Relaxed structures from a DFT study of the gas-phase reaction C6H5NH2 + cyclo[NHSiH2NHSiH2] → C6H5NHSiH2NHSiH2NH2; second reactant: a molecular model of a silazane ring of two Si, surface modeled: silicon nitride

They can include metastable forms and fragments. Learned potentials proposed many of the starting structures.

A free molecule (6 C, 13 H, 3 N and 2 Si atoms, singlet), relaxed in ωB97X-D3(BJ):
24
pbc="F F F"
N 1.33 -1.928 -0.052
H 0.44 -1.76 0.393
H 1.797 -2.74 0.319
Si 2.238 -0.65 -0.741
H 3.503 -1.283 -1.201
H 2.567 0.473 0.181
N 1.39 0.126 -2.031
H 1.108 -0.456 -2.807
Si 0.664 1.677 -1.924
H -0.35 1.745 -3.01
H 1.606 2.817 -2.059
N -0.022 1.923 -0.349
H 0.429 2.608 0.238
C -0.728 0.946 0.364
C -1.537 0.019 -0.313
H -1.646 0.088 -1.399
C -2.201 -0.986 0.389
H -2.821 -1.701 -0.159
C -2.081 -1.085 1.777
H -2.603 -1.874 2.324
C -1.291 -0.154 2.456
H -1.188 -0.213 3.544
C -0.619 0.849 1.761
H 0.015 1.56 2.299
